Relaxed structures: Fm-3m LiI(100) on F-43m ZrCoBi(100)

2 cells of LiI(100) on 2 of ZrCoBi(100), with [010] along [001]; the film is strained by +3.3% and +3.3% in the plane and −1.9% along its normal. The learned potential PET-MAD placed the film on the substrate, for up to three pairs of terminations. DFT then relaxed up to 6 Å on each side of the interface, with the rest of the substrate held and the rest of the film rigid, and the same atoms of each slab alone.

The interface (16 Bi, 16 Co, 14 I, 14 Li and 16 Zr atoms), relaxed in r2SCAN+rVV10:
76
Lattice="4.361 4.361 0 -4.361 4.361 0 0 0 57.6" pbc="T T F"
Co 0.001 6.55 7.163
Bi 0.001 0.213 8.151
Bi 0.002 4.162 8.152
Zr -1.974 6.549 8.503
Zr 1.978 6.55 8.502
Co -2.178 4.366 9.908
Co 2.185 4.367 9.908
Zr 0.001 4.372 11.369
Zr 0 8.719 11.366
Bi -2.176 2.185 11.473
Bi 2.175 2.185 11.473
Co 0 2.18 12.963
Co 0 6.542 12.963
Bi 0 0 14.505
Zr -2.18 2.18 14.505
Zr 2.18 2.18 14.505
Bi 0 4.361 14.505
Co -2.18 4.361 16.047
Co 2.18 4.361 16.047
Zr 0 0 17.589
Bi -2.18 2.18 17.589
Bi 2.18 2.18 17.589
Zr 0 4.361 17.589
Co 0 2.18 19.131
Co 0 6.542 19.131
Bi 0 0 20.672
Zr -2.18 2.18 20.672
Zr 2.18 2.18 20.672
Bi 0 4.361 20.672
Co -2.18 4.361 22.214
Co 2.18 4.361 22.214
Zr 0 0 23.756
Bi -2.18 2.18 23.756
Bi 2.18 2.18 23.756
Zr 0 4.361 23.756
Co 0 2.18 25.298
Co 0 6.542 25.298
Bi -0.001 4.374 26.814
Bi -0.001 8.709 26.814
Zr -2.164 2.18 26.859
Zr 2.161 2.18 26.859
Co -2.182 4.361 28.361
Co 2.179 4.36 28.361
Zr -0.003 0.099 29.852
Zr -0.003 4.26 29.852
Bi -2.062 6.541 29.989
Bi 2.056 6.541 29.987
Co -0.003 2.178 31.243
Li -2.12 6.532 32.901
Li 2.103 6.544 32.897
I -0.001 0.069 32.96
I 0.001 4.289 32.96
Li -0.059 0.061 35.904
Li -0.079 4.316 35.904
I -2.171 6.538 35.852
I 2.151 6.539 35.852
Li 2.171 2.177 38.781
I -0.01 4.358 38.781
I 4.351 4.358 38.781
Li 2.171 6.538 38.781
I 2.171 2.177 41.709
Li -0.01 4.358 41.709
Li 4.351 4.358 41.709
I 2.171 6.538 41.709
Li 2.171 2.177 44.638
I -0.01 4.358 44.638
I 4.351 4.358 44.638
Li 2.171 6.538 44.638
I 2.17 2.174 47.504
I 2.171 6.535 47.504
Li 0.008 0.008 47.617
Li 0.008 4.369 47.617
Li 2.177 2.182 50.27
Li 2.177 6.543 50.27
I -0.004 4.354 50.505
I -0.004 8.716 50.505

The strained slab of Fm-3m LiI(100) alone (14 I and 14 Li atoms), relaxed in r2SCAN+rVV10:
28
Lattice="4.361 4.361 0 -4.361 4.361 0 0 0 30.72" pbc="T T F"
I -4.342 4.354 6.557
I 0.018 4.351 6.559
Li 1.868 2.156 6.817
Li 1.922 6.544 6.82
Li -4.345 4.356 9.438
Li 0.019 4.431 9.452
I -2.161 2.174 9.566
I -2.156 6.532 9.568
I -0.003 4.357 12.439
Li -2.183 6.537 12.439
Li 2.178 6.537 12.439
I -0.003 8.718 12.439
Li -0.003 4.357 15.367
I -2.183 6.537 15.367
I 2.178 6.537 15.367
Li -0.003 8.718 15.367
I -0.003 4.357 18.296
Li -2.183 6.537 18.296
Li 2.178 6.537 18.296
I -0.003 8.718 18.296
I -2.184 6.534 21.162
I 2.177 6.535 21.162
Li -4.346 4.368 21.275
Li 0.015 4.368 21.275
Li -2.177 2.182 23.928
Li -2.177 6.543 23.928
I 0.002 4.354 24.163
I 0.002 8.715 24.163
